Relaxed surfaces of Cu3As (I-43d)

Miller indices refer to the conventional cell with roughly a = 9.6 Å. A slab's termination, or an adsorbate's site, needn't be the most stable one. Unless it was free, the lattice is the bulk crystal's, which may come from another functional.

A (110) slab with CO added as an adsorbate (As32CCu96O), relaxed in RPBE with the first 96 atoms held:
130
Lattice="8.4826 0 0 -2.8275 15.995 0 0 0 27.4968" pbc="T T F"
Cu -0.257 13.508 6.056
Cu 5.405 5.584 6.258
As 1.127 4.255 6.583
As 1.353 15.175 6.592
As 4.005 12.181 6.667
Cu 2.978 5.873 6.834
As 6.964 7.287 6.837
Cu 5.817 13.862 6.826
Cu 3.489 1.515 6.857
As 5.384 3.249 6.85
As -0.241 11.281 6.949
Cu 5.879 0.851 7.157
Cu 0.226 8.945 7.162
As 2.542 8.249 7.369
As 8.148 0.214 7.538
Cu 1.749 12.69 7.539
Cu -0.835 15.62 7.511
Cu 1.148 2.092 7.717
Cu 7.431 4.79 7.666
Cu 0.672 6.507 7.73
Cu 4.136 10.012 7.804
Cu 3.441 14.412 7.783
Cu 3.039 3.69 7.995
Cu 4.765 7.441 7.987
Cu 6.004 11.697 8.016
Cu 6.53 9.165 8.39
Cu -0.543 13.327 8.526
Cu 7.231 2.526 8.641
Cu 1.736 10.447 8.578
Cu 5.054 4.946 8.657
Cu 4.729 2.144 9.084
Cu 2.716 6.336 9.283
Cu 5.543 14.334 9.283
Cu 0.87 3.99 9.389
Cu 3.698 11.987 9.389
Cu -0.577 10.927 9.512
Cu 6.525 0.198 9.717
Cu 6.957 7.114 9.732
Cu 0.87 8.196 9.717
Cu 1.302 15.112 9.732
Cu 0.466 1.134 10.166
Cu 3.293 9.131 10.166
As 2.639 2.265 10.306
Cu 6.957 4.544 10.318
As 5.467 10.263 10.306
Cu 1.302 12.542 10.318
As 0.564 5.998 10.767
As 4.806 5.998 10.767
As -0.849 13.996 10.767
As 3.392 13.996 10.767
As 6.881 2.265 11.228
Cu 2.716 4.544 11.216
As 1.226 10.263 11.228
Cu 5.543 12.542 11.216
Cu 4.707 1.134 11.368
Cu -0.948 9.131 11.368
Cu 2.284 0.198 11.817
Cu 2.716 7.114 11.802
Cu 5.111 8.196 11.817
Cu 5.543 15.112 11.802
Cu 5.111 3.99 12.145
Cu -0.544 11.987 12.145
Cu 6.957 6.336 12.251
Cu 1.302 14.334 12.251
Cu 0.19 1.551 12.746
Cu 3.017 9.548 12.746
Cu 3.017 2.509 12.852
Cu 5.845 10.507 12.852
Cu 7.535 3.911 13.18
Cu 0.87 5.809 13.195
Cu 1.879 11.908 13.18
Cu 3.698 13.806 13.195
Cu 5.845 1.938 13.629
Cu 0.19 9.936 13.629
As 4.053 0.266 13.769
Cu 3.293 4.952 13.781
As 6.881 8.264 13.769
Cu 6.121 12.95 13.781
As 1.226 3.467 14.23
As 2.639 7.465 14.23
As 4.053 11.464 14.23
As 5.467 15.463 14.23
Cu 1.879 0.954 14.679
As 5.467 4.265 14.691
Cu 4.707 8.951 14.679
As -0.188 12.262 14.691
Cu 7.259 5.937 14.831
Cu 1.604 13.934 14.831
Cu 7.939 1.81 15.265
Cu 0.466 7.91 15.28
Cu 2.284 9.808 15.265
Cu 3.293 15.907 15.28
Cu 4.431 6.508 15.608
Cu -1.224 14.505 15.608
Cu 1.604 5.55 15.714
Cu 4.431 13.547 15.714
Cu 4.108 2.166 15.507
Cu -1.594 10.191 15.488
Cu 1.889 2.963 16.425
Cu 6.51 7.869 16.423
Cu 0.835 15.861 16.439
Cu 4.655 10.955 16.494
Cu 6.19 2.961 16.614
Cu 0.502 10.949 16.602
Cu 3.991 4.228 17.053
Cu -1.701 12.223 17.067
Cu -0.187 4.09 17.216
Cu 6.163 5.494 17.211
Cu 2.166 7.518 17.218
Cu 2.609 12.113 17.198
Cu 0.476 13.48 17.211
Cu 4.938 15.563 17.253
Cu 1.472 0.624 17.378
Cu 4.337 8.618 17.437
As -0.119 6.427 17.725
As 2.67 14.443 17.709
Cu 5.591 0.847 17.8
Cu -0.009 8.817 17.776
As 6.366 9.943 18.029
As 3.505 1.98 18.092
As 2.168 9.865 18.059
Cu 4.779 13.185 18.146
As 7.751 1.883 18.185
Cu 1.984 5.151 18.167
As 4.165 6.326 18.327
As -1.519 14.341 18.304
Cu 1.37 2.79 18.855
Cu 4.21 10.853 19.031
C 4.341 11.293 20.817
O 4.421 11.615 21.918

A (110) slab with CO added as an adsorbate (As32CCu96O), relaxed in RPBE with the first 96 atoms held:
130
Lattice="8.4826 0 0 -2.8275 15.995 0 0 0 27.4968" pbc="T T F"
Cu -0.257 13.508 6.056
Cu 5.405 5.584 6.258
As 1.127 4.255 6.583
As 1.353 15.175 6.592
As 4.005 12.181 6.667
Cu 2.978 5.873 6.834
As 6.964 7.287 6.837
Cu 5.817 13.862 6.826
Cu 3.489 1.515 6.857
As 5.384 3.249 6.85
As -0.241 11.281 6.949
Cu 5.879 0.851 7.157
Cu 0.226 8.945 7.162
As 2.542 8.249 7.369
As 8.148 0.214 7.538
Cu 1.749 12.69 7.539
Cu -0.835 15.62 7.511
Cu 1.148 2.092 7.717
Cu 7.431 4.79 7.666
Cu 0.672 6.507 7.73
Cu 4.136 10.012 7.804
Cu 3.441 14.412 7.783
Cu 3.039 3.69 7.995
Cu 4.765 7.441 7.987
Cu 6.004 11.697 8.016
Cu 6.53 9.165 8.39
Cu -0.543 13.327 8.526
Cu 7.231 2.526 8.641
Cu 1.736 10.447 8.578
Cu 5.054 4.946 8.657
Cu 4.729 2.144 9.084
Cu 2.716 6.336 9.283
Cu 5.543 14.334 9.283
Cu 0.87 3.99 9.389
Cu 3.698 11.987 9.389
Cu -0.577 10.927 9.512
Cu 6.525 0.198 9.717
Cu 6.957 7.114 9.732
Cu 0.87 8.196 9.717
Cu 1.302 15.112 9.732
Cu 0.466 1.134 10.166
Cu 3.293 9.131 10.166
As 2.639 2.265 10.306
Cu 6.957 4.544 10.318
As 5.467 10.263 10.306
Cu 1.302 12.542 10.318
As 0.564 5.998 10.767
As 4.806 5.998 10.767
As -0.849 13.996 10.767
As 3.392 13.996 10.767
As 6.881 2.265 11.228
Cu 2.716 4.544 11.216
As 1.226 10.263 11.228
Cu 5.543 12.542 11.216
Cu 4.707 1.134 11.368
Cu -0.948 9.131 11.368
Cu 2.284 0.198 11.817
Cu 2.716 7.114 11.802
Cu 5.111 8.196 11.817
Cu 5.543 15.112 11.802
Cu 5.111 3.99 12.145
Cu -0.544 11.987 12.145
Cu 6.957 6.336 12.251
Cu 1.302 14.334 12.251
Cu 0.19 1.551 12.746
Cu 3.017 9.548 12.746
Cu 3.017 2.509 12.852
Cu 5.845 10.507 12.852
Cu 7.535 3.911 13.18
Cu 0.87 5.809 13.195
Cu 1.879 11.908 13.18
Cu 3.698 13.806 13.195
Cu 5.845 1.938 13.629
Cu 0.19 9.936 13.629
As 4.053 0.266 13.769
Cu 3.293 4.952 13.781
As 6.881 8.264 13.769
Cu 6.121 12.95 13.781
As 1.226 3.467 14.23
As 2.639 7.465 14.23
As 4.053 11.464 14.23
As 5.467 15.463 14.23
Cu 1.879 0.954 14.679
As 5.467 4.265 14.691
Cu 4.707 8.951 14.679
As -0.188 12.262 14.691
Cu 7.259 5.937 14.831
Cu 1.604 13.934 14.831
Cu 7.939 1.81 15.265
Cu 0.466 7.91 15.28
Cu 2.284 9.808 15.265
Cu 3.293 15.907 15.28
Cu 4.431 6.508 15.608
Cu -1.224 14.505 15.608
Cu 1.604 5.55 15.714
Cu 4.431 13.547 15.714
Cu -1.608 10.192 15.447
Cu 4.103 2.168 15.505
Cu 1.88 2.963 16.427
Cu 6.505 7.887 16.435
Cu 4.671 10.91 16.445
Cu 0.817 15.862 16.444
Cu 6.185 2.956 16.615
Cu 0.44 10.92 16.615
Cu 2.58 12.092 16.913
Cu -1.768 12.279 16.979
Cu 3.984 4.223 17.057
Cu -0.198 4.08 17.239
Cu 6.151 5.494 17.209
Cu 2.152 7.54 17.247
Cu 0.452 13.452 17.205
Cu 4.939 15.52 17.282
Cu 1.451 0.624 17.372
Cu 4.339 8.616 17.452
As 2.662 14.408 17.591
As -0.125 6.428 17.677
Cu 5.594 0.824 17.784
Cu -0.034 8.813 17.825
As 6.362 10.002 18.04
As 3.503 1.963 18.083
As 2.144 9.901 18.067
As 7.744 1.869 18.189
Cu 1.975 5.151 18.167
As 4.152 6.326 18.329
Cu 4.749 13.151 18.307
As -1.512 14.342 18.314
Cu 1.369 2.781 18.855
Cu 4.167 10.832 18.954
C 4.452 12.367 20.129
O 4.436 12.7 21.247
